Relaxed structures: R32 Ni3Se2(10-11) on P6222 CrSi2(10-10)

3 cells of Ni3Se2(10-11) on 2 of CrSi2(10-10), with [1-10-1] along [1-210]; the film is strained by +4.2% and +0.3% in the plane and −1.9% along its normal. The learned potential PET-MAD placed the film on the substrate, for up to three pairs of terminations. DFT then relaxed up to 6 Å on each side of the interface, with the rest of the substrate held and the rest of the film rigid, and the same atoms of each slab alone.

The interface (36 Cr, 27 Ni, 18 Se and 72 Si atoms), relaxed in r2SCAN+rVV10:
153
Lattice="4.3608 0 0 0 12.6202 0 0 0 48" pbc="T T F"
Cr 1.11 0.028 6.757
Cr 1.11 6.338 6.757
Si 2.146 2.088 7.164
Si 2.146 8.398 7.164
Si 3.314 0.008 7.704
Si 0.892 4.188 7.663
Si 3.314 6.318 7.704
Si 0.892 10.498 7.663
Cr 4.338 2.137 8.519
Cr 4.338 8.447 8.519
Si 3.241 4.228 9.137
Si 1.125 6.266 9.062
Si 3.241 10.538 9.137
Si 1.125 12.576 9.062
Si 2.171 2.101 9.677
Si 2.171 8.411 9.677
Cr 1.088 4.21 10.41
Cr 3.277 6.309 10.392
Cr 1.088 10.52 10.41
Cr 3.277 12.619 10.392
Si 4.356 2.105 10.987
Si 4.356 8.415 10.987
Si 1.084 0.006 11.611
Si 3.279 4.206 11.633
Si 1.084 6.316 11.611
Si 3.279 10.516 11.633
Cr 2.18 2.103 12.261
Cr 2.18 8.414 12.261
Si 3.274 0 12.889
Si 1.087 4.207 12.889
Si 3.274 6.31 12.889
Si 1.087 10.517 12.889
Si 0 2.103 13.516
Si 0 8.414 13.516
Cr 1.09 0 14.149
Cr 3.271 4.207 14.149
Cr 1.09 6.31 14.149
Cr 3.271 10.517 14.149
Si 2.18 2.103 14.783
Si 2.18 8.414 14.783
Si 3.267 0 15.41
Si 1.093 4.207 15.41
Si 3.267 6.31 15.41
Si 1.093 10.517 15.41
Cr 0 2.103 16.038
Cr 0 8.414 16.038
Si 1.093 0 16.665
Si 3.267 4.207 16.665
Si 1.093 6.31 16.665
Si 3.267 10.517 16.665
Si 2.18 2.103 17.293
Si 2.18 8.414 17.293
Cr 3.271 0 17.926
Cr 1.09 4.207 17.926
Cr 3.271 6.31 17.926
Cr 1.09 10.517 17.926
Si 0 2.103 18.559
Si 0 8.414 18.559
Si 1.087 0 19.187
Si 3.274 4.207 19.187
Si 1.087 6.31 19.187
Si 3.274 10.517 19.187
Cr 2.18 2.103 19.814
Cr 2.18 8.414 19.814
Si 3.274 0 20.442
Si 1.087 4.207 20.442
Si 3.274 6.31 20.442
Si 1.087 10.517 20.442
Si 0 2.103 21.069
Si 0 8.414 21.069
Cr 1.09 0 21.703
Cr 3.271 4.207 21.703
Cr 1.09 6.31 21.703
Cr 3.271 10.517 21.703
Si 2.18 2.103 22.336
Si 2.18 8.414 22.336
Si 3.267 0 22.963
Si 1.093 4.207 22.963
Si 3.267 6.31 22.963
Si 1.093 10.517 22.963
Cr 4.36 2.105 23.584
Cr 0.001 8.416 23.581
Si 1.094 0.004 24.199
Si 3.264 4.196 24.214
Si 1.093 6.311 24.224
Si 3.266 10.509 24.227
Si 2.176 2.1 24.867
Si 2.179 8.408 24.863
Cr 1.08 4.204 25.466
Cr 3.269 6.295 25.457
Cr 1.094 10.516 25.48
Cr 3.277 12.614 25.458
Si 4.358 8.41 26.14
Si 4.356 2.107 26.206
Si 3.242 4.207 26.734
Si 1.054 6.284 26.746
Si 1.095 12.602 26.668
Si 3.278 10.535 26.771
Cr 2.169 2.08 27.324
Cr 2.168 8.388 27.299
Si 3.28 0.048 28.027
Si 1.028 4.122 28.113
Si 3.18 6.285 28.055
Si 1.103 10.459 28.113
Si 4.323 8.404 28.673
Ni 1.081 0.031 28.934
Si 4.304 2.101 28.915
Cr 3.172 4.181 29.083
Cr 3.253 10.563 29.195
Ni 0.906 3.821 30.535
Se 2.326 0.479 30.852
Ni 0.116 8.372 30.923
Se 2.284 9.218 30.916
Ni 3.2 2.596 31.117
Se 2.824 5.045 31.134
Ni 2.42 7.159 31.955
Ni 2.5 11.206 32.054
Se 0.497 2.811 32.796
Ni 1.427 4.983 32.943
Ni 1.465 0.717 32.953
Se 0.266 7.103 32.989
Se 0.318 11.294 33.018
Ni 1.349 9.212 33.055
Se 2.608 0.797 34.999
Ni 0.384 3.883 34.969
Se 2.586 4.964 34.981
Se 2.6 9.199 35.017
Ni 0.372 8.152 35.07
Ni 0.405 12.36 35.06
Ni 2.563 2.894 36.057
Ni 2.563 7.101 36.057
Ni 2.563 11.308 36.057
Ni 1.488 0.779 37.077
Se 0.371 2.845 37.08
Ni 1.488 4.986 37.077
Se 0.371 7.051 37.08
Ni 1.488 9.193 37.077
Se 0.371 11.258 37.08
Se 2.65 0.878 39.091
Ni 0.4 3.937 39.104
Se 2.65 5.084 39.091
Ni 0.4 8.144 39.104
Se 2.65 9.291 39.091
Ni 0.4 12.351 39.104
Ni 2.593 3.018 40.183
Ni 2.593 7.225 40.183
Ni 2.593 11.432 40.183
Ni 1.37 0.977 40.988
Ni 1.37 5.184 40.988
Ni 1.37 9.391 40.988
Se 0.44 3.059 41.286
Se 0.44 7.265 41.286
Se 0.44 11.472 41.286

The strained slab of R32 Ni3Se2(10-11) alone (27 Ni and 18 Se atoms), relaxed in r2SCAN+rVV10:
45
Lattice="4.3608 0 0 0 12.6202 0 0 0 24" pbc="T T F"
Se 2.372 0.686 6.768
Se 2.372 4.893 6.768
Se 2.372 9.099 6.768
Ni 0.172 3.983 7.047
Ni 0.172 8.19 7.047
Ni 0.172 12.397 7.047
Ni 2.417 2.814 7.874
Ni 2.417 7.021 7.874
Ni 2.417 11.227 7.874
Ni 1.419 0.709 8.941
Ni 1.419 4.915 8.941
Ni 1.419 9.122 8.941
Se 0.258 2.754 8.954
Se 0.258 6.96 8.954
Se 0.258 11.167 8.954
Se 2.558 0.744 10.962
Ni 0.35 3.894 10.989
Se 2.558 4.951 10.962
Ni 0.35 8.101 10.989
Se 2.558 9.157 10.962
Ni 0.35 12.307 10.989
Ni 2.514 2.857 12.016
Ni 2.514 7.063 12.016
Ni 2.514 11.27 12.016
Ni 1.439 0.742 13.036
Se 0.323 2.807 13.039
Ni 1.439 4.948 13.036
Se 0.323 7.014 13.039
Ni 1.439 9.155 13.036
Se 0.323 11.22 13.039
Se 2.602 0.84 15.05
Ni 0.351 3.9 15.063
Se 2.602 5.047 15.05
Ni 0.351 8.106 15.063
Se 2.602 9.254 15.05
Ni 0.351 12.313 15.063
Ni 2.545 2.981 16.142
Ni 2.545 7.187 16.142
Ni 2.545 11.394 16.142
Ni 1.321 0.94 16.947
Ni 1.321 5.146 16.947
Ni 1.321 9.353 16.947
Se 0.392 3.021 17.245
Se 0.392 7.228 17.245
Se 0.392 11.434 17.245
